Relaxed structures: Cmcm Gd3NbO7(010) on Cmcm La3TaO7(100)

1 cell of Gd3NbO7(010) on 1 of La3TaO7(100), with [100] along [010]; the film is strained by +3.1% and +1.3% in the plane and −1.4% along its normal. The learned potential PET-MAD placed the film on the substrate, for up to three pairs of terminations. DFT then relaxed up to 6 Å on each side of the interface, with the rest of the substrate held and the rest of the film rigid, and the same atoms of each slab alone.

The interface (24 Gd, 24 La, 8 Nb, 112 O and 8 Ta atoms), relaxed in r2SCAN+rVV10:
176
Lattice="7.5291 0 0 0 7.7489 0 0 0 57.6" pbc="T T F"
La 6.269 1.939 7.159
La 1.255 5.812 7.155
O 4.249 1.937 7.756
O 3.27 5.81 7.759
O 1.344 3.712 8.05
O 6.182 7.585 8.047
O 1.351 0.164 8.054
O 6.177 4.042 8.054
La 3.759 3.874 9.136
La 3.766 7.748 9.133
Ta 0.001 0.001 9.508
O 7.055 1.938 9.493
Ta 7.528 3.874 9.508
O 0.473 5.813 9.486
O 3.924 1.936 10.697
O 3.607 5.812 10.698
O 1.399 0.277 10.835
O 1.405 3.6 10.83
O 6.13 4.15 10.835
O 6.126 7.472 10.829
La 5.926 1.936 11.917
La 1.604 5.811 11.919
La 2.258 1.937 12.406
La 5.271 5.812 12.406
O 5.162 0.267 13.548
O 0.193 1.937 13.489
O 5.162 3.608 13.548
O 2.367 4.141 13.548
O 7.337 5.812 13.489
O 2.367 7.482 13.548
La 0 0 14.939
Ta 3.765 0 14.939
O 3.276 1.937 14.939
La 0 3.875 14.939
Ta 3.765 3.875 14.939
O 4.253 5.812 14.939
O 5.162 0.267 16.331
O 5.162 3.608 16.331
O 2.367 4.141 16.331
O 2.367 7.482 16.331
O 0.193 1.937 16.39
O 7.337 5.812 16.39
La 2.258 1.937 17.473
La 5.271 5.812 17.473
La 6.022 1.937 17.991
La 1.507 5.812 17.991
O 1.397 0.267 19.133
O 3.957 1.937 19.074
O 1.397 3.608 19.133
O 6.132 4.141 19.133
O 3.572 5.812 19.074
O 6.132 7.482 19.133
Ta 0 0 20.525
La 3.765 0 20.525
O 7.041 1.937 20.525
Ta 0 3.875 20.525
La 3.765 3.875 20.525
O 0.488 5.812 20.525
O 1.397 0.267 21.916
O 1.397 3.608 21.916
O 6.132 4.141 21.916
O 6.132 7.482 21.916
O 3.957 1.937 21.975
O 3.572 5.812 21.975
La 6.022 1.937 23.058
La 1.507 5.812 23.058
La 2.279 1.933 23.592
La 5.236 5.796 23.595
O 0.202 1.93 24.639
O 7.318 5.791 24.636
O 2.466 4.16 24.684
O 2.452 7.447 24.692
O 5.205 0.228 24.798
O 5.193 3.623 24.786
O 3.317 1.927 26.072
La 7.477 3.841 26.1
La 7.503 7.746 26.082
Ta 3.757 3.858 26.16
Ta 3.784 7.748 26.155
O 4.175 5.801 26.292
O 2.204 3.997 27.425
O 2.209 7.62 27.421
O 7.386 5.803 27.489
O 5.087 0.272 27.61
O 0.077 1.897 27.572
O 5.142 3.567 27.569
La 2.12 1.904 28.758
Gd 1.748 5.851 28.771
La 5.595 5.737 28.907
Gd 5.929 1.926 29.058
O 3.2 4.597 29.969
O 0.135 5.767 30.239
O 2.414 7.532 30.238
O 0.353 2.002 30.269
O 5.687 3.83 30.349
O 5.512 7.709 30.408
O 3.769 2.002 30.865
Gd 0.369 0.034 31.535
Nb 3.941 3.832 31.515
Nb 3.913 0.044 31.583
Gd 7.486 3.872 31.702
O 3.971 5.899 32.219
O 2.376 3.706 32.685
O 2.33 0.271 32.823
O 5.384 3.759 32.887
O 5.079 0.428 33.029
O 0.08 1.931 33.02
O 0.114 5.904 32.966
Gd 2.148 5.88 33.953
Gd 5.625 5.935 33.979
Gd 1.872 1.98 34.325
Gd 5.891 2.034 34.408
O 3.879 5.902 35.346
O 3.879 2.028 35.414
O 1.588 4.212 35.469
O 6.169 4.211 35.468
O 1.589 7.592 35.468
O 6.17 7.591 35.468
O 0.115 2.028 36.098
Nb 0.114 0.091 36.762
Gd 3.878 0.091 36.762
Nb 0.115 3.964 36.762
Gd 3.88 3.965 36.76
O 0.114 5.902 37.424
O 1.589 0.337 38.054
O 6.171 0.339 38.054
O 1.587 3.717 38.055
O 6.17 3.717 38.055
O 3.879 5.902 38.109
O 3.879 2.028 38.176
Gd 1.863 5.902 39.173
Gd 5.895 5.902 39.173
Gd 2.13 2.027 39.547
Gd 5.628 2.028 39.547
O 0.114 5.902 40.543
O 0.114 2.028 40.611
O 2.405 4.211 40.665
O 5.352 4.212 40.665
O 2.405 7.591 40.665
O 5.353 7.592 40.665
O 3.879 2.028 41.295
Gd 0.114 0.091 41.959
Nb 3.879 0.091 41.959
Gd 0.115 3.965 41.957
Nb 3.879 3.964 41.958
O 3.879 5.902 42.621
O 2.406 0.339 43.251
O 5.354 0.337 43.251
O 2.405 3.717 43.252
O 5.351 3.717 43.252
O 0.115 5.902 43.306
O 0.114 2.028 43.373
Gd 5.673 5.902 44.333
Gd 2.087 5.904 44.383
Gd 1.871 2.028 44.72
Gd 5.913 2.029 44.723
O 6.489 4.223 45.575
O 6.488 7.579 45.579
O 1.698 4.166 45.806
O 3.927 5.901 45.776
O 1.701 7.641 45.806
O 3.875 2.026 46.048
O 0.112 2.029 46.478
Nb 0.026 0.146 47.136
Nb 0.028 3.917 47.136
Gd 3.557 4.093 47.1
Gd 3.551 7.71 47.099
O 0.063 5.904 47.638
O 5.938 0.17 48.172
O 5.936 3.89 48.168
O 1.615 0.172 48.359
O 1.615 3.882 48.358
O 3.701 5.902 48.607
Gd 5.867 5.903 49.157
Gd 1.574 5.902 49.354
O 7.398 5.9 50.534

The strained slab of Cmcm Gd3NbO7(010) alone (24 Gd, 8 Nb and 56 O atoms), relaxed in r2SCAN+rVV10:
88
Lattice="7.5291 0 0 0 7.7489 0 0 0 35.84" pbc="T T F"
O 3.482 2.067 6.606
Gd 5.191 2.068 7.824
Gd 1.946 2.068 8.017
O 7.312 2.068 8.649
O 5.207 0.05 8.88
O 5.207 4.086 8.88
O 2.032 0.031 9.036
O 2.031 4.105 9.037
O 3.66 2.068 9.567
Nb 3.629 0.086 10.1
Gd 7.18 0.26 10.139
Gd 7.179 3.875 10.139
Nb 3.628 4.048 10.1
O 3.695 5.942 10.747
O 7.453 5.942 11.21
O 5.246 0.338 11.44
O 5.246 3.797 11.44
O 7.486 2.068 11.469
O 2.488 0.389 11.629
O 2.489 3.747 11.63
Gd 1.947 5.943 12.513
Gd 5.438 5.942 12.526
Gd 1.703 2.067 12.944
Gd 5.664 2.068 12.904
O 3.685 5.942 13.907
O 3.685 2.068 13.975
O 1.394 4.253 14.029
O 5.976 4.252 14.029
O 1.395 7.632 14.029
O 5.976 7.632 14.029
O 7.45 2.068 14.658
Gd 3.684 0.131 15.323
Nb 7.449 0.131 15.323
Gd 3.686 4.005 15.321
Nb 7.45 4.004 15.322
O 7.449 5.942 15.984
O 1.395 0.378 16.615
O 5.977 0.38 16.614
O 1.393 3.757 16.616
O 5.976 3.757 16.616
O 3.685 2.068 16.737
O 3.685 5.942 16.669
Gd 1.669 5.942 17.733
Gd 5.701 5.942 17.734
Gd 1.936 2.067 18.107
Gd 5.434 2.068 18.108
O 7.45 5.942 19.104
O 7.45 2.068 19.172
O 2.211 4.252 19.226
O 5.158 4.253 19.226
O 2.212 7.632 19.226
O 5.159 7.632 19.226
O 3.685 2.068 19.855
Nb 3.685 0.131 20.519
Gd 7.449 0.131 20.519
Nb 3.685 4.004 20.519
Gd 7.451 4.005 20.518
O 3.685 5.942 21.181
O 2.212 0.38 21.811
O 5.16 0.378 21.812
O 2.212 3.757 21.813
O 5.157 3.757 21.812
O 7.449 2.068 21.934
O 7.45 5.942 21.866
Gd 1.893 5.944 22.943
Gd 5.479 5.942 22.894
Gd 1.677 2.069 23.281
Gd 5.719 2.069 23.284
O 6.295 4.263 24.135
O 6.295 7.62 24.14
O 3.733 5.941 24.337
O 1.504 4.206 24.367
O 1.507 7.681 24.367
O 3.681 2.066 24.609
O 7.448 2.069 25.039
Gd 3.358 0.002 25.66
Nb 7.361 0.187 25.697
Nb 7.363 3.957 25.696
Gd 3.363 4.133 25.66
O 7.399 5.944 26.198
O 5.744 0.21 26.733
O 5.742 3.93 26.728
O 1.421 0.212 26.919
O 1.421 3.923 26.918
O 3.507 5.942 27.168
Gd 5.673 5.943 27.717
Gd 1.38 5.942 27.915
O 7.205 5.941 29.095
